Relaxed surfaces of AgMo3O10 (P2/c)

Miller indices refer to the conventional cell with roughly a = 11.2 Å, b = 4.1 Å, c = 9.2 Å, beta = 115.7°. A slab's termination, or an adsorbate's site, needn't be the most stable one. Unless it was free, the lattice is the bulk crystal's, which may come from another functional.

A (010) slab (8 Ag, 24 Mo and 80 O atoms), relaxed in r2SCAN+U with the first 64 atoms held:
112
Lattice="9.4576 0 0 -0.3655 20.3721 0 0 0 24.5181" pbc="T T F"
Mo 2.364 0 9.03
Mo 7.093 0 9.028
Ag 2.273 5.093 9.029
Ag 7.002 5.093 9.029
Mo 2.182 10.186 9.028
Mo 6.91 10.186 9.03
Ag 2.09 15.279 9.029
Ag 6.819 15.279 9.029
O 1.112 0.77 10.006
O 7.886 1.247 9.998
O 4.725 2.366 10
O 1.586 3.403 10.04
O 8.42 3.964 10.045
O 0.855 6.222 10.045
O 7.689 6.783 10.04
O 4.549 7.82 10
O 1.388 8.939 9.998
O 8.163 9.416 10.006
O 5.658 10.956 10.006
O 2.975 11.433 9.998
O -0.186 12.552 10
O 6.132 13.589 10.04
O 3.509 14.15 10.045
O 5.401 16.408 10.045
O 2.777 16.969 10.04
O 9.095 18.006 10
O 5.934 19.125 9.998
O 3.252 19.602 10.006
Mo 0.035 2.602 10.283
Mo 9.24 7.584 10.283
Mo 4.581 12.788 10.283
Mo 4.328 17.77 10.283
Mo 4.764 2.602 11.735
Mo 4.511 7.584 11.735
Mo -0.148 12.788 11.735
Mo 9.057 17.77 11.735
O 5.84 0.77 12.013
O 3.158 1.247 12.021
O -0.003 2.366 12.018
O 6.315 3.403 11.978
O 3.692 3.964 11.973
O 5.583 6.222 11.973
O 2.96 6.783 11.978
O 9.278 7.82 12.018
O 6.117 8.939 12.021
O 3.434 9.416 12.013
O 0.929 10.956 12.013
O 7.704 11.433 12.021
O 4.543 12.552 12.018
O 1.403 13.589 11.978
O 8.238 14.15 11.973
O 0.672 16.408 11.973
O 7.506 16.969 11.978
O 4.367 18.006 12.018
O 1.206 19.125 12.021
O 7.98 19.602 12.013
Mo 2.364 0 12.99
Mo 7.093 0 12.988
Ag 2.273 5.093 12.989
Ag 7.002 5.093 12.989
Mo 2.182 10.186 12.988
Mo 6.91 10.186 12.99
Ag 2.09 15.279 12.989
Ag 6.819 15.279 12.989
O 4.757 2.38 6.019
O 4.515 7.807 6.018
O -0.156 12.567 6.021
O 9.064 17.992 6.018
Mo 4.772 2.625 7.676
Mo 4.502 7.561 7.675
Mo -0.137 12.813 7.677
Mo 9.048 17.747 7.674
O 3.604 3.922 7.947
O 5.673 6.266 7.947
O 0.757 16.448 7.948
O 5.867 0.753 8.027
O 3.156 1.201 8.026
O 6.343 3.426 7.982
O 2.931 6.759 7.98
O 6.118 8.986 8.025
O 3.407 9.432 8.027
O 0.956 10.94 8.027
O 7.701 11.389 8.028
O 1.435 13.612 7.98
O 8.156 14.113 7.95
O 7.477 16.945 7.98
O 1.207 19.171 8.026
O 7.953 19.619 8.026
O 1.139 0.752 13.992
O 7.885 1.202 13.991
O 1.615 3.427 14.038
O 7.659 6.758 14.039
O 1.391 8.984 13.99
O 8.136 9.434 13.993
O 5.685 10.94 13.991
O 2.973 11.388 13.992
O 6.161 13.613 14.038
O 2.749 16.946 14.036
O 5.936 19.172 13.993
O 3.224 19.619 13.992
O 8.334 3.923 14.071
O 0.941 6.263 14.07
O 3.423 14.112 14.073
O 5.489 16.45 14.072
Mo 0.044 2.626 14.343
Mo 9.231 7.56 14.343
Mo 4.589 12.813 14.342
Mo 4.32 17.747 14.344
O 0.028 2.38 16
O 9.249 7.807 15.999
O 4.575 12.566 15.999
O 4.333 17.993 16

A (010) slab (8 Ag, 24 Mo and 80 O atoms), relaxed in r2SCAN+U with the first 24 atoms held:
112
Lattice="9.4576 0 0 -0.3655 20.3721 0 0 0 24.5181" pbc="T T F"
O 4.757 2.38 6.019
O 4.515 7.807 6.018
O -0.156 12.567 6.021
O 9.064 17.992 6.018
Mo 4.772 2.625 7.676
Mo 4.502 7.561 7.675
Mo -0.137 12.813 7.677
Mo 9.048 17.747 7.674
O 3.604 3.922 7.947
O 5.673 6.266 7.947
O 0.757 16.448 7.948
O 5.867 0.753 8.027
O 3.156 1.201 8.026
O 6.343 3.426 7.982
O 2.931 6.759 7.98
O 6.118 8.986 8.025
O 3.407 9.432 8.027
O 0.956 10.94 8.027
O 7.701 11.389 8.028
O 1.435 13.612 7.98
O 8.156 14.113 7.95
O 7.477 16.945 7.98
O 1.207 19.171 8.026
O 7.953 19.619 8.026
Mo 2.364 0 9.023
Mo 7.093 -0.001 9.013
Mo 2.181 10.186 9.013
Mo 6.91 10.186 9.023
Ag 2.291 5.107 9.058
Ag 6.981 5.079 9.06
Ag 2.071 15.265 9.059
Ag 6.838 15.294 9.058
O 1.448 3.372 9.949
O 5.993 13.556 9.945
O 1.097 0.799 9.996
O 7.954 1.241 9.97
O 4.762 2.352 10.046
O 7.82 6.813 9.96
O 4.516 7.833 10.047
O 1.32 8.945 9.97
O 8.177 9.386 9.995
O 5.643 10.984 9.998
O 3.042 11.428 9.97
O -0.147 12.539 10.046
O 2.91 17 9.956
O 9.062 18.02 10.047
O 5.867 19.13 9.97
O 3.266 19.573 9.997
O 8.305 3.851 10.197
O 0.964 6.336 10.19
O 3.393 14.037 10.199
O 5.511 16.521 10.193
Mo -0.007 2.558 10.501
Mo 9.277 7.628 10.502
Mo 4.539 12.744 10.501
Mo 4.367 17.814 10.502
Mo 4.706 2.55 11.759
Mo 4.565 7.641 11.761
Mo -0.207 12.737 11.759
Mo 9.112 17.828 11.76
O 3.542 3.827 12.053
O 5.726 6.366 12.067
O 8.086 14.013 12.051
O 0.817 16.552 12.065
O 0.085 2.377 12.215
O 9.194 7.807 12.216
O 4.633 12.564 12.215
O 4.28 17.993 12.216
O 5.857 0.829 12.28
O 6.154 3.402 12.262
O 3.114 6.791 12.257
O 3.419 9.364 12.28
O 0.946 11.014 12.279
O 1.24 13.588 12.265
O 7.662 16.977 12.259
O 7.965 19.55 12.279
O 3.266 1.214 12.38
O 6.01 8.979 12.377
O 7.812 11.4 12.38
O 1.098 19.166 12.378
Ag 2.254 5.073 13.169
Ag 7.021 5.119 13.172
Ag 2.109 15.305 13.172
Ag 6.8 15.259 13.169
Mo 2.365 0.002 13.343
Mo 7.094 0.003 13.261
Mo 2.182 10.189 13.261
Mo 6.911 10.188 13.342
O 1.193 0.813 14.347
O 7.939 1.177 14.253
O 1.59 3.47 14.302
O 8.302 3.913 14.254
O 0.978 6.277 14.261
O 7.689 6.718 14.306
O 1.337 9.014 14.252
O 8.083 9.376 14.344
O 5.739 10.999 14.346
O 3.027 11.364 14.252
O 6.137 13.656 14.302
O 3.392 14.099 14.253
O 5.523 16.462 14.26
O 2.777 16.904 14.307
O 5.883 19.199 14.251
O 3.171 19.562 14.344
Mo 0.029 2.657 14.604
Mo 9.25 7.532 14.606
Mo 4.575 12.843 14.604
Mo 4.338 17.718 14.606
O -0.017 2.478 16.268
O 9.294 7.717 16.269
O 4.529 12.664 16.268
O 4.383 17.902 16.269

A (010) slab with H added as an adsorbate (8 Ag, 1 H, 24 Mo and 80 O atoms, net moment 1.1 μB), relaxed in r2SCAN+U with the first 24 atoms held:
113
Lattice="9.4576 0 0 -0.3655 20.3721 0 0 0 24.5181" pbc="T T F"
O 4.757 2.38 6.019
O 4.515 7.807 6.018
O -0.156 12.567 6.021
O 9.064 17.992 6.018
Mo 4.772 2.625 7.676
Mo 4.502 7.561 7.675
Mo -0.137 12.813 7.677
Mo 9.048 17.747 7.674
O 3.604 3.922 7.947
O 5.673 6.266 7.947
O 0.757 16.448 7.948
O 5.867 0.753 8.027
O 3.156 1.201 8.026
O 6.343 3.426 7.982
O 2.931 6.759 7.98
O 6.118 8.986 8.025
O 3.407 9.432 8.027
O 0.956 10.94 8.027
O 7.701 11.389 8.028
O 1.435 13.612 7.98
O 8.156 14.113 7.95
O 7.477 16.945 7.98
O 1.207 19.171 8.026
O 7.953 19.619 8.026
Ag 2.1 5.099 8.852
Ag 6.687 15.248 8.897
Mo 2.17 10.169 9.018
Mo 6.925 10.173 9.019
Mo 2.018 20.361 9.02
Mo 6.715 20.352 9.004
Ag 6.828 5.06 9.212
Ag 1.946 15.251 9.192
O 1.006 3.381 9.511
O 5.47 13.58 9.474
O 0.566 6.407 9.593
O 8.248 9.257 9.913
O 5.314 16.551 9.9
O 1.197 0.76 10.045
O 7.973 1.217 9.989
O 4.648 7.77 10.05
O 1.415 8.937 9.985
O 5.771 10.957 10.049
O 3.079 11.425 10.001
O 9.006 18.133 10.036
O 5.911 19.112 9.964
O 3.331 19.507 9.953
O 4.815 2.323 10.059
O -0.07 12.536 10.054
O 2.714 16.98 10.338
Mo 9.246 2.606 10.496
O 7.512 6.676 10.451
Mo 9.036 7.56 10.47
Mo 4.266 12.844 10.515
Mo 4.284 17.82 10.514
O 8.013 3.847 10.571
O 3.04 14.106 10.626
O 7.619 14.059 11.529
H 1.622 16.845 11.474
O 2.746 6.571 11.622
Mo 4.406 2.565 11.725
O 3.129 3.756 11.657
Mo 4.219 7.516 11.707
Mo 8.848 12.834 11.685
Mo 8.933 17.918 11.731
O 0.803 16.587 11.994
O 0.283 2.369 12.137
O -0.003 7.687 12.137
O 4.787 12.629 12.14
O 7.636 16.871 12.103
O 5.853 0.809 12.217
O 6.119 8.932 12.235
O 4.537 18 12.201
O 1.118 10.903 12.257
O 7.813 11.368 12.346
O 3.226 1.165 12.425
O 1.016 19.144 12.426
O 7.892 19.479 12.352
O 3.438 9.083 12.484
O 5.645 3.43 12.594
O 5.251 6.394 12.565
O 0.601 13.57 12.687
Ag 2.066 5.057 12.98
Ag 6.804 5.116 13.207
Ag 6.594 15.168 13.151
Mo 6.991 0.034 13.287
Mo 6.881 10.083 13.28
Mo 2.162 10.098 13.358
Ag 2.037 15.108 13.353
Mo 1.89 20.358 13.405
O 8.325 3.912 13.931
O 2.916 16.877 14.12
O 7.874 1.245 14.179
O 7.761 6.655 14.154
O 1.6 3.511 14.302
O 1.101 6.324 14.302
O 8.055 9.261 14.282
O 5.651 10.83 14.276
O 3.054 11.263 14.3
O 1.095 0.837 14.393
O 1.208 9.047 14.4
O 6.21 13.484 14.369
O 3.399 13.864 14.384
O 5.73 16.601 14.439
O 5.734 19.346 14.367
O 3.022 19.537 14.411
Mo 0.013 2.722 14.521
Mo 9.258 7.491 14.623
Mo 4.653 12.69 14.724
Mo 4.377 17.699 14.683
O 9.271 2.656 16.183
O 9.179 7.56 16.292
O 4.224 17.822 16.348
O 4.645 12.5 16.39

A (010) slab with H added as an adsorbate (8 Ag, 1 H, 24 Mo and 80 O atoms, net moment 1 μB), relaxed in r2SCAN+U with the first 24 atoms held:
113
Lattice="9.4576 0 0 -0.3655 20.3721 0 0 0 24.5181" pbc="T T F"
O 4.757 2.38 6.019
O 4.515 7.807 6.018
O -0.156 12.567 6.021
O 9.064 17.992 6.018
Mo 4.772 2.625 7.676
Mo 4.502 7.561 7.675
Mo -0.137 12.813 7.677
Mo 9.048 17.747 7.674
O 3.604 3.922 7.947
O 5.673 6.266 7.947
O 0.757 16.448 7.948
O 5.867 0.753 8.027
O 3.156 1.201 8.026
O 6.343 3.426 7.982
O 2.931 6.759 7.98
O 6.118 8.986 8.025
O 3.407 9.432 8.027
O 0.956 10.94 8.027
O 7.701 11.389 8.028
O 1.435 13.612 7.98
O 8.156 14.113 7.95
O 7.477 16.945 7.98
O 1.207 19.171 8.026
O 7.953 19.619 8.026
Mo 2.325 0.03 9.016
Mo 2.181 10.184 9.013
Mo 6.945 10.158 9.018
Mo 6.721 20.364 9.015
Ag 6.963 5.05 9.096
Ag 2.323 5.138 9.106
Ag 2.074 15.288 9.064
Ag 6.822 15.265 9.057
O 5.567 13.55 9.481
O 3.292 17.015 9.539
O 8.543 3.762 9.775
O 0.741 6.405 9.787
O 0.988 0.945 9.887
O 8.276 9.243 9.894
O 7.819 1.215 10.013
O 1.436 8.951 9.995
O 3.115 11.456 9.957
O -0.019 12.527 10.038
O 8.946 18.065 10.035
O 5.78 19.094 9.961
O 4.606 2.394 10.069
O 4.681 7.795 10.063
O 5.798 10.94 10.063
O 3.098 19.622 10.073
O 1.646 3.555 10.419
O 7.635 6.634 10.388
Mo 0.163 2.611 10.518
Mo 9.123 7.573 10.507
Mo 4.322 12.849 10.484
Mo 4.565 17.71 10.509
O 3.129 14.145 10.567
O 5.747 16.41 10.551
O 7.782 14.195 11.5
O 1.055 16.365 11.523
Mo 4.963 2.663 11.738
O 6.365 3.713 11.714
O 2.946 6.466 11.711
Mo 4.355 7.517 11.738
Mo 8.915 12.865 11.659
Mo -0.066 17.682 11.667
O 4.812 12.616 12.124
O 3.037 1.147 12.186
O 9.297 2.423 12.209
O -0.03 7.754 12.198
O 6.187 8.988 12.213
O 1.216 10.814 12.153
O 4.106 17.949 12.163
O 7.747 19.733 12.159
O 7.887 11.413 12.324
O 1.011 19.077 12.415
O 3.801 3.675 12.544
O 5.502 6.464 12.518
O 5.752 1.103 12.56
O 3.525 9.046 12.571
O 8.061 17.063 12.611
O 0.718 13.455 12.682
Ag 2.165 15.146 13.015
Ag 2.229 5.035 13.108
Ag 7.078 5.16 13.118
Ag 6.873 15.329 13.118
Mo 2.307 0.037 13.274
Mo 7.039 0.015 13.319
Mo 6.967 10.118 13.262
Mo 2.269 10.165 13.331
O 3.119 11.495 14.133
O 5.86 19.045 14.145
O 5.747 10.895 14.239
O 6.334 13.563 14.183
O 3.73 14.244 14.184
O 5.268 16.315 14.24
O 1.177 0.898 14.285
O 1.384 3.584 14.291
O 8.019 3.722 14.286
O 1.279 6.48 14.269
O 7.914 6.604 14.309
O 8.115 9.274 14.28
H 4.672 15.507 14.289
O 2.68 17.019 14.307
O 3.223 19.687 14.263
O 7.993 0.985 14.418
O 1.292 9.212 14.434
Mo 4.746 12.81 14.518
Mo 9.38 2.643 14.634
Mo -0.082 7.557 14.644
Mo 4.157 17.866 14.591
O 4.708 12.641 16.183
O 9.389 2.498 16.302
O -0.078 7.676 16.313
O 4.246 18.012 16.252

A (010) slab (8 Ag, 24 Mo and 80 O atoms), relaxed in r2SCAN+U with the first 24 atoms held:
112
Lattice="9.4576 0 0 -0.3655 20.3721 0 0 0 24.5181" pbc="T T F"
O 4.757 2.38 6.019
O 4.515 7.807 6.018
O -0.156 12.567 6.021
O 9.064 17.992 6.018
Mo 4.772 2.625 7.676
Mo 4.502 7.561 7.675
Mo -0.137 12.813 7.677
Mo 9.048 17.747 7.674
O 3.604 3.922 7.947
O 5.673 6.266 7.947
O 0.757 16.448 7.948
O 5.867 0.753 8.027
O 3.156 1.201 8.026
O 6.343 3.426 7.982
O 2.931 6.759 7.98
O 6.118 8.986 8.025
O 3.407 9.432 8.027
O 0.956 10.94 8.027
O 7.701 11.389 8.028
O 1.435 13.612 7.98
O 8.156 14.113 7.95
O 7.477 16.945 7.98
O 1.207 19.171 8.026
O 7.953 19.619 8.026
Mo 2.338 0.022 9.018
Mo 7.092 0 9.014
Mo 2.183 10.186 9.014
Mo 6.936 10.165 9.018
Ag 2.094 15.288 9.039
Ag 6.815 15.271 9.04
Ag 6.956 5.049 9.103
Ag 2.32 5.137 9.104
O 5.63 13.55 9.521
O 3.281 17.008 9.518
O 8.528 3.775 9.821
O 0.75 6.411 9.825
O 1.009 0.92 9.906
O 8.266 9.267 9.905
O 7.846 1.222 10.005
O 1.428 8.964 10.005
O 5.779 10.957 10.05
O 3.112 11.459 9.953
O 5.798 19.099 9.954
O 3.13 19.601 10.048
O 4.583 2.379 10.068
O 4.693 7.807 10.067
O -0.061 12.527 10.056
O 8.976 18.033 10.056
O 1.647 3.527 10.368
O 7.629 6.66 10.364
Mo 0.159 2.599 10.512
Mo 9.118 7.588 10.511
Mo 4.355 12.837 10.48
O 3.167 14.137 10.516
O 5.743 16.421 10.517
Mo 4.556 17.721 10.48
Mo 4.925 2.648 11.741
O 6.289 3.754 11.697
O 2.99 6.431 11.698
Mo 4.354 7.537 11.74
Mo 9.034 12.818 11.724
O 7.843 14.104 11.668
O 1.069 16.452 11.668
Mo -0.121 17.74 11.723
O 1.15 10.931 12.134
O 4.8 12.612 12.134
O 4.108 17.946 12.132
O 7.764 19.629 12.133
O 3.18 1.078 12.227
O 9.346 2.41 12.208
O -0.074 7.778 12.209
O 6.098 9.107 12.228
O 5.862 1.146 12.524
O 3.416 9.04 12.523
O 7.953 11.424 12.462
O 0.961 19.132 12.463
O 3.744 3.637 12.554
O 5.535 6.547 12.552
O 0.897 13.548 12.598
O 8.014 17.012 12.596
Ag 2.234 5.051 13.127
Ag 7.044 5.132 13.128
Ag 2.112 15.256 13.099
Ag 6.801 15.303 13.096
Mo 2.357 0.025 13.326
Mo 7.091 0.009 13.29
Mo 2.188 10.177 13.291
Mo 6.921 10.16 13.326
O 3.082 11.42 14.145
O 5.832 19.136 14.142
O 7.968 3.639 14.247
O 1.307 6.545 14.243
O 6.217 13.655 14.227
O 3.474 14.115 14.156
O 5.436 16.441 14.152
O 2.695 16.904 14.229
O 1.286 0.975 14.331
O 1.333 3.668 14.342
O 7.942 6.517 14.343
O 7.992 9.211 14.332
O 5.723 10.978 14.302
O 3.191 19.581 14.303
O 8.096 0.923 14.392
O 1.182 9.261 14.39
Mo 4.642 12.854 14.534
Mo 4.272 17.704 14.533
Mo 9.382 2.639 14.648
Mo -0.105 7.545 14.646
O 4.584 12.7 16.2
O 4.333 17.856 16.199
O 9.348 2.513 16.316
O -0.068 7.672 16.314
